Relaxed structures: R-3m KBiS2(11-20) on R-3c GaF3(10-14)

2 cells of KBiS2(11-20) on 3 of GaF3(10-14), with [2-201] along [3-2-1-1]; the film is strained by +1.8% and −3.5% in the plane and +0.9% along its normal. The learned potential PET-MAD placed the film on the substrate, for up to three pairs of terminations. DFT then relaxed up to 6 Å on each side of the interface, with the rest of the substrate held and the rest of the film rigid, and the same atoms of each slab alone.

The interface (18 Bi, 126 F, 42 Ga, 18 K and 36 S atoms), relaxed in r2SCAN+rVV10:
240
Lattice="4.8291 7.1002 0 -9.6583 7.1002 0 0 0 50.4" pbc="T T F"
F -3.945 5.488 6.922
F 0.884 5.488 6.922
F -3.945 12.588 6.922
F -0.918 1.962 6.957
F -5.747 9.062 6.957
F -0.918 9.062 6.957
Ga -0.052 1.603 8.411
Ga -4.775 5.149 8.401
Ga 0.054 5.149 8.401
Ga -4.881 8.704 8.411
Ga -0.052 8.704 8.411
Ga -4.775 12.249 8.401
F -4.162 3.361 8.508
F 0.667 3.361 8.508
F -5.481 6.912 8.507
F -0.652 6.912 8.507
F 4.177 6.912 8.507
F -4.162 10.461 8.508
F -1.53 4.604 9.247
F -8.123 8.147 9.247
F -3.294 8.147 9.247
F 1.535 8.147 9.247
F -6.359 11.704 9.247
F -1.53 11.704 9.247
F -0.934 1.953 10.03
F -3.89 5.499 10.018
F 0.94 5.499 10.018
F -5.763 9.053 10.03
F -0.934 9.053 10.03
F -3.89 12.599 10.018
Ga -2.388 4.882 10.944
Ga 2.441 4.882 10.944
Ga -7.271 8.433 10.944
Ga -2.442 8.433 10.944
Ga 2.387 8.433 10.944
Ga -2.388 11.982 10.944
F -3.062 3.12 10.968
F 1.767 3.12 10.968
F -6.599 6.668 10.97
F -1.77 6.668 10.97
F 3.059 6.668 10.97
F -3.062 10.22 10.968
F -5.687 4.313 11.868
F -0.858 4.313 11.868
F -8.796 7.862 11.874
F -3.967 7.862 11.874
F 0.863 7.862 11.874
F -5.687 11.413 11.868
F -1.536 1.643 12.587
F -3.293 5.193 12.587
F 1.536 5.193 12.587
F -6.365 8.743 12.587
F -1.536 8.743 12.587
F -3.293 12.293 12.587
Ga 0 1.063 13.53
F 0.657 2.838 13.53
Ga -4.829 4.613 13.53
Ga 0 4.613 13.53
F -5.487 6.388 13.53
F -0.657 6.388 13.53
F 4.172 6.388 13.53
Ga -4.829 8.163 13.53
Ga 0 8.163 13.53
F -4.172 9.938 13.53
F 0.657 9.938 13.53
Ga -4.829 11.713 13.53
F -1.536 4.033 14.472
F -8.122 7.583 14.472
F -3.293 7.583 14.472
F 1.536 7.583 14.472
F -6.365 11.133 14.472
F -1.536 11.133 14.472
F -0.879 1.377 15.176
F -3.951 4.927 15.176
F 0.879 4.927 15.176
F -5.708 8.477 15.176
F -0.879 8.477 15.176
F -3.951 12.027 15.176
F -3.072 2.572 16.118
Ga -2.415 4.347 16.118
Ga 2.415 4.347 16.118
F -6.586 6.122 16.118
F -1.757 6.122 16.118
F 3.072 6.122 16.118
Ga -7.244 7.897 16.118
Ga -2.415 7.897 16.118
Ga 2.415 7.897 16.118
F -7.901 9.672 16.118
F -3.072 9.672 16.118
Ga -2.415 11.447 16.118
F -0.879 3.767 17.06
F -8.78 7.317 17.06
F -3.951 7.317 17.06
F 0.879 7.317 17.06
F -5.708 10.867 17.06
F -0.879 10.867 17.06
F -3.293 4.661 17.765
F 1.536 4.661 17.765
F -6.365 8.211 17.765
F -1.536 8.211 17.765
F 3.293 8.211 17.765
F -3.293 11.762 17.765
Ga 0 0.531 18.707
F 0.657 2.306 18.707
Ga -4.829 4.081 18.707
Ga 0 4.081 18.707
F -5.486 5.856 18.707
F -0.657 5.856 18.707
Ga -4.829 7.631 18.707
Ga 0 7.632 18.707
F -4.172 9.407 18.707
F 0.657 9.407 18.707
Ga -4.829 11.182 18.707
F -5.487 12.957 18.707
F -3.281 7.022 19.543
F -1.541 3.48 19.598
F -8.121 7.105 19.689
F 1.498 7.064 19.715
F -6.317 10.642 19.746
F -1.522 10.615 19.656
F -3.918 4.359 20.338
F 0.922 4.361 20.345
F -0.928 7.929 20.337
F -3.946 11.548 20.337
F -0.891 0.83 20.372
F -5.666 7.973 20.353
Ga -2.335 3.826 21.249
F -1.787 5.633 21.229
Ga -2.549 7.371 21.209
F -3.122 9.175 21.163
F -6.564 5.586 21.264
Ga -7.147 7.375 21.317
Ga 2.409 7.391 21.32
F -7.823 9.124 21.345
Ga -2.449 10.931 21.271
Ga 2.436 3.818 21.412
F 3.031 5.632 21.379
F 1.781 9.149 21.357
F -4.075 6.812 22.111
F -0.837 3.237 22.169
F -8.701 6.727 22.227
F -0.913 10.332 22.248
F 0.907 6.887 22.395
F -5.689 10.42 22.389
F -1.713 7.836 22.827
F -3.247 4.193 22.852
F -3.256 11.216 22.947
F 1.461 4.139 22.985
F -6.38 7.633 23.039
F 3.262 7.652 23.03
F -0.762 5.353 23.637
Ga -4.742 3.692 23.735
Ga -9.615 7.146 23.746
Ga -0.322 7.133 23.744
F -4.114 8.823 23.733
F 0.694 1.793 23.795
F -5.616 5.327 23.79
Ga -0.128 3.553 23.984
Ga -4.761 7.072 23.983
F 0.348 8.915 24.009
F -5.333 12.46 23.957
Ga -4.667 10.575 24.087
F -3.179 6.345 24.448
F -1.72 2.956 24.614
F -6.226 10.197 25.012
F -4.443 3.88 25.491
F -9.126 7.056 25.473
F -0.711 7.069 25.491
S 0.634 4.08 26.09
S -3.315 10.704 26.058
K -2.341 5.047 26.335
S -5.346 7.282 26.293
K -5.968 12.48 26.464
Bi -7.736 8.991 26.608
S 1.945 7.743 26.871
Bi -0.239 9.001 26.975
Bi -4.141 8.991 27.897
K -6.657 5.418 28.352
S -6.498 10.351 28.525
S -9.01 7.588 28.646
S -1.633 7.515 28.65
S -4.146 3.57 28.805
K 0.754 5.501 28.751
Bi -1.665 1.97 28.866
K -2.938 5.593 30.739
S -5.378 7.518 30.71
S 2.113 7.533 30.669
S -2.835 10.574 30.695
K -5.224 12.516 30.656
Bi -7.628 8.955 30.804
Bi -0.617 9.157 30.797
S -0.487 3.571 30.888
Bi -1.665 1.964 32.814
S -4.076 3.497 32.813
K -6.494 5.514 32.813
K 0.75 5.514 32.813
S -8.912 7.532 32.813
S -1.668 7.532 32.813
Bi -4.08 9.065 32.814
S -6.491 10.597 32.813
S -0.454 3.497 34.885
K -2.872 5.514 34.886
S -5.29 7.532 34.886
S 1.954 7.532 34.886
Bi -7.702 9.065 34.886
Bi -0.458 9.065 34.886
S -2.869 10.597 34.885
K -5.287 12.614 34.886
Bi -1.665 1.964 36.958
S -4.076 3.497 36.958
K -6.494 5.514 36.958
K 0.75 5.514 36.958
S -8.912 7.532 36.958
S -1.668 7.532 36.958
Bi -4.08 9.065 36.958
S -6.491 10.597 36.958
S -0.415 3.493 38.94
S -5.314 7.533 38.949
S 1.93 7.533 38.949
Bi -7.709 9.07 38.885
Bi -0.465 9.07 38.885
S -2.829 10.593 38.94
K -2.867 5.508 39.086
K -5.282 12.608 39.086
K -6.498 5.518 41.086
K 0.745 5.518 41.086
S -4.115 3.516 41.219
S -8.89 7.513 41.222
S -1.646 7.513 41.222
S -6.53 10.616 41.219
Bi -1.685 1.946 41.362
Bi -4.1 9.046 41.362
Bi -7.73 9.08 42.915
Bi -0.487 9.08 42.915
S -0.408 3.468 43.121
S -5.323 7.549 43.12
S 1.921 7.549 43.12
S -2.823 10.568 43.121
K -2.872 5.506 43.442
K -5.287 12.606 43.442

The strained slab of R-3m KBiS2(11-20) alone (18 Bi, 18 K and 36 S atoms), relaxed in r2SCAN+rVV10:
72
Lattice="4.8291 7.1002 0 -9.6583 7.1002 0 0 0 30.24" pbc="T T F"
K -2.859 5.499 6.56
K -5.279 12.597 6.574
S -0.391 3.467 6.892
S -5.288 7.522 6.874
S 1.944 7.532 6.896
S -2.81 10.56 6.876
Bi -7.814 9.123 7.09
Bi -0.54 9.102 7.091
Bi -4.14 9.001 8.628
Bi -1.731 1.904 8.678
S -4.126 3.516 8.788
S -8.902 7.52 8.803
S -1.65 7.516 8.797
S -6.543 10.614 8.782
K -6.501 5.529 8.911
K 0.75 5.529 8.928
K -2.86 5.505 10.92
K -5.264 12.597 10.924
S -5.299 7.539 11.042
S 1.959 7.535 11.035
S -0.399 3.5 11.07
Bi -7.714 9.082 11.116
Bi -0.488 9.09 11.114
S -2.801 10.6 11.07
Bi -1.655 1.97 13.051
S -4.066 3.502 13.051
K -6.484 5.52 13.051
K 0.76 5.52 13.051
S -8.902 7.538 13.051
S -1.658 7.538 13.051
Bi -4.069 9.07 13.051
S -6.481 10.602 13.051
S -0.444 3.502 15.123
K -2.862 5.52 15.123
S -5.28 7.538 15.124
S 1.964 7.538 15.124
Bi -7.691 9.07 15.124
Bi -0.448 9.07 15.124
S -2.859 10.602 15.123
K -5.276 12.62 15.123
Bi -1.655 1.97 17.196
S -4.066 3.502 17.196
K -6.484 5.52 17.196
K 0.76 5.52 17.196
S -8.902 7.538 17.196
S -1.658 7.538 17.196
Bi -4.069 9.07 17.196
S -6.481 10.602 17.196
Bi -7.699 9.075 19.123
Bi -0.455 9.075 19.123
S -0.404 3.498 19.177
S -5.303 7.539 19.186
S 1.94 7.539 19.186
S -2.819 10.599 19.177
K -2.857 5.514 19.324
K -5.271 12.614 19.324
K -6.488 5.523 21.323
K 0.756 5.523 21.323
S -4.105 3.521 21.456
S -8.88 7.519 21.459
S -1.636 7.519 21.459
S -6.519 10.621 21.456
Bi -1.675 1.952 21.6
Bi -4.089 9.052 21.6
Bi -7.72 9.085 23.153
Bi -0.476 9.085 23.153
S -0.398 3.473 23.359
S -5.312 7.555 23.358
S 1.931 7.555 23.358
S -2.813 10.573 23.359
K -2.862 5.511 23.68
K -5.276 12.611 23.68
